Relaxed surfaces of Ni4GeTe7 (P3m1)

Miller indices refer to the conventional cell with roughly a = 7.6 Å, c = 5.3 Å. A slab's termination, or an adsorbate's site, needn't be the most stable one. Unless it was free, the lattice is the bulk crystal's, which may come from another functional.

A (0001) slab with H added as an adsorbate (Ge2HNi8Te14), relaxed in r2SCAN with the first 12 atoms held:
25
Lattice="7.6619 0 0 -3.831 6.6354 0 0 0 22.5842" pbc="T T F"
Te 0 4.424 5.903
Te 1.94 1.12 6.162
Te 5.722 1.12 6.162
Te 3.831 4.395 6.162
Ni 0 0 7.45
Ni -1.86 3.349 7.384
Ni 1.86 3.349 7.384
Ni 0 6.572 7.384
Ge 3.831 2.212 8.345
Te 0 2.256 8.707
Te -1.877 5.507 8.707
Te 1.877 5.507 8.707
Te 0 4.424 11.519
Te 1.923 1.11 11.702
Te 5.739 1.11 11.702
Te 3.831 4.415 11.702
Ni -1.886 3.335 12.931
Ni 1.886 3.335 12.931
Ni 0 6.601 12.931
Ni 0 0 12.988
Ge 3.831 2.212 13.887
Te 0 2.239 14.291
Te -1.892 5.516 14.291
Te 1.892 5.516 14.291
H 3.831 2.212 15.45

A (0001) slab with H added as an adsorbate (Ge2HNi8Te14), relaxed in r2SCAN with the first 12 atoms held:
25
Lattice="7.6619 0 0 -3.831 6.6354 0 0 0 22.5842" pbc="T T F"
Te 0 4.424 5.903
Te 1.94 1.12 6.162
Te 5.722 1.12 6.162
Te 3.831 4.395 6.162
Ni 0 0 7.45
Ni -1.86 3.349 7.384
Ni 1.86 3.349 7.384
Ni 0 6.572 7.384
Ge 3.831 2.212 8.345
Te 0 2.256 8.707
Te -1.877 5.507 8.707
Te 1.877 5.507 8.707
Te 0 4.45 11.502
Te 3.831 4.444 11.66
Te 1.966 1.108 11.81
Te 5.696 1.108 11.81
Ni -1.884 3.351 12.928
Ni 1.884 3.351 12.928
Ni 3.831 6.623 13.039
Ni 0 6.51 13.08
Ge 3.831 2.494 13.996
H 3.831 0.812 14.339
Te 0 2.25 14.281
Te -1.945 5.445 14.366
Te 1.945 5.445 14.366

A (0001) slab with CO added as an adsorbate (CGe2Ni8OTe14), relaxed in r2SCAN with the first 12 atoms held:
26
Lattice="7.6619 0 0 -3.831 6.6354 0 0 0 22.5842" pbc="T T F"
Te 0 4.424 5.903
Te 1.94 1.12 6.162
Te 5.722 1.12 6.162
Te 3.831 4.395 6.162
Ni 0 0 7.45
Ni -1.86 3.349 7.384
Ni 1.86 3.349 7.384
Ni 0 6.572 7.384
Ge 3.831 2.212 8.345
Te 0 2.256 8.707
Te -1.877 5.507 8.707
Te 1.877 5.507 8.707
Te -0.003 4.421 11.47
Te 1.929 1.113 11.757
Te 5.727 1.114 11.758
Te 3.827 4.398 11.76
Ni -1.849 3.354 12.962
Ni 1.842 3.353 12.962
Ni -0.002 6.555 12.958
Ni 3.827 6.632 13.039
Ge 3.831 2.206 13.863
Te -0.004 2.246 14.324
Te -1.883 5.51 14.324
Te 1.876 5.506 14.322
C 3.486 1.306 17.048
O 2.617 1.732 17.625

A (0001) slab with CO added as an adsorbate (CGe2Ni8OTe14), relaxed in r2SCAN with the first 12 atoms held:
26
Lattice="7.6619 0 0 -3.831 6.6354 0 0 0 22.5842" pbc="T T F"
Te 0 2.242 5.858
Te -1.889 5.514 5.858
Te 1.889 5.514 5.858
Ge 3.831 2.212 6.293
Ni 0 0 7.155
Ni -1.851 3.355 7.215
Ni 1.851 3.355 7.215
Ni 0 6.561 7.215
Te 1.944 1.122 8.424
Te 5.718 1.122 8.424
Te 3.831 4.391 8.424
Te 0 4.424 8.707
Te 0 2.247 11.464
Te -1.88 5.505 11.463
Te 1.88 5.505 11.463
Ge 3.831 2.208 11.883
Ni 3.831 6.631 12.722
Ni -1.853 3.349 12.801
Ni 1.853 3.349 12.801
Ni 0 6.56 12.799
Te 1.936 1.113 14.021
Te 5.726 1.113 14.021
Te 3.831 4.396 14.022
Te 0 4.421 14.28
C 0 4.281 18.153
O 0 5.378 18.409
